Relaxed crystal structures

Gd2VO5 (Cm), relaxed in r2SCAN+U:
{"group": "Cm", "cell": {"a": 6.383, "b": 3.694, "c": 8.565, "beta": 103.99}, "sites": [["Gd", "2a", 0, 0, 0], ["Gd", "2a", 0.4504, 0, 0.356], ["V", "2a", 0.1887, 0, 0.6775], ["O", "2a", 0.1421, 0, 0.4365], ["O", "2a", 0.3066, 0, 0.9173], ["O", "2a", 0.5517, 0, 0.6215], ["O", "2a", 0.7233, 0, 0.1755], ["O", "2a", 0.9222, 0, 0.7304]]}

Gd2VO5 (Pnma), relaxed in r2SCAN+U:
{"group": "Pnma", "cell": {"a": 10.409, "b": 3.755, "c": 11.256}, "sites": [["Gd", "4c", 0.1169, 0.25, 0.2252], ["Gd", "4c", 0.1383, 0.25, 0.5549], ["V", "4c", 0.1712, 0.25, 0.8807], ["O", "4c", 0.4937, 0.25, 0.1053], ["O", "4c", 0.2247, 0.25, 0.04], ["O", "4c", 0.2592, 0.25, 0.733], ["O", "4c", 0.5122, 0.25, 0.6524], ["O", "4c", 0.2697, 0.25, 0.3828]]}

Gd2VO5 (P21/c), relaxed in r2SCAN+U:
{"group": "P2_1/c", "cell": {"a": 9.33, "b": 7.107, "c": 6.819, "beta": 95.85}, "sites": [["Gd", "4e", 0.1516, 0.1463, 0.5351], ["Gd", "4e", 0.5272, 0.6181, 0.2345], ["V", "4e", 0.1947, 0.6011, 0.533], ["O", "4e", 0.2212, 0.42, 0.7274], ["O", "4e", 0.1269, 0.4347, 0.3563], ["O", "4e", 0.3896, 0.6423, 0.5416], ["O", "4e", 0.103, 0.819, 0.5149], ["O", "4e", 0.3957, 0.38, 0.0866]]}

Gd2VO5 (C2/c), relaxed in r2SCAN+U:
{"group": "C2/c", "cell": {"a": 15.207, "b": 6.911, "c": 10.419, "beta": 121.57}, "sites": [["Gd", "8f", 0.5331, 0.7586, 0.4562], ["Gd", "8f", 0.135, 0.3588, 0.8327], ["V", "8f", 0.3152, 0.5956, 0.1893], ["O", "8f", 0.4203, 0.4833, 0.3502], ["O", "8f", 0.388, 0.8071, 0.1926], ["O", "8f", 0.1952, 0.6569, 0.1658], ["O", "8f", 0.2944, 0.432, 0.0432], ["O", "8f", 0.0197, 0.3983, 0.9024]]}

Gd2VO5 (P21/c), relaxed in r2SCAN+U:
{"group": "P2_1/c", "cell": {"a": 8.77, "b": 5.66, "c": 7.776, "beta": 101.66}, "sites": [["Gd", "4e", 0.1735, 0.7365, 0.0326], ["Gd", "4e", 0.4568, 0.2598, 0.1213], ["V", "4e", 0.1573, 0.2563, 0.2838], ["O", "4e", 0.9639, 0.1116, 0.2304], ["O", "4e", 0.2719, 0.9859, 0.2665], ["O", "4e", 0.3202, 0.4546, 0.3773], ["O", "4e", 0.1546, 0.3292, 0.0411], ["O", "4e", 0.4251, 0.651, 0.1034]]}

Gd2VO5 (P21/m), relaxed in r2SCAN+U:
{"group": "P2_1/m", "cell": {"a": 6.024, "b": 3.75, "c": 9.686, "beta": 91.04}, "sites": [["Gd", "2e", 0.0782, 0.25, 0.3463], ["Gd", "2e", 0.7532, 0.25, 0.0192], ["V", "2e", 0.3857, 0.25, 0.7039], ["O", "2e", 0.1066, 0.25, 0.1106], ["O", "2e", 0.421, 0.25, 0.896], ["O", "2e", 0.1166, 0.25, 0.5912], ["O", "2e", 0.647, 0.25, 0.6402], ["O", "2e", 0.703, 0.25, 0.2667]]}

Gd2VO5 (Pna21), relaxed in r2SCAN+U:
{"group": "Pna2_1", "cell": {"a": 7.571, "b": 15.589, "c": 3.589}, "sites": [["Gd", "4a", 0.1278, 0.2404, 0], ["Gd", "4a", 0.1422, 0.5742, 0.0029], ["V", "4a", 0.1345, 0.9182, 0.9748], ["O", "4a", 0.0881, 0.1491, 0.5022], ["O", "4a", 0.0997, 0.9542, 0.5077], ["O", "4a", 0.1045, 0.6698, 0.5035], ["O", "4a", 0.1464, 0.4837, 0.5034], ["O", "4a", 0.2422, 0.3214, 0.5015]]}
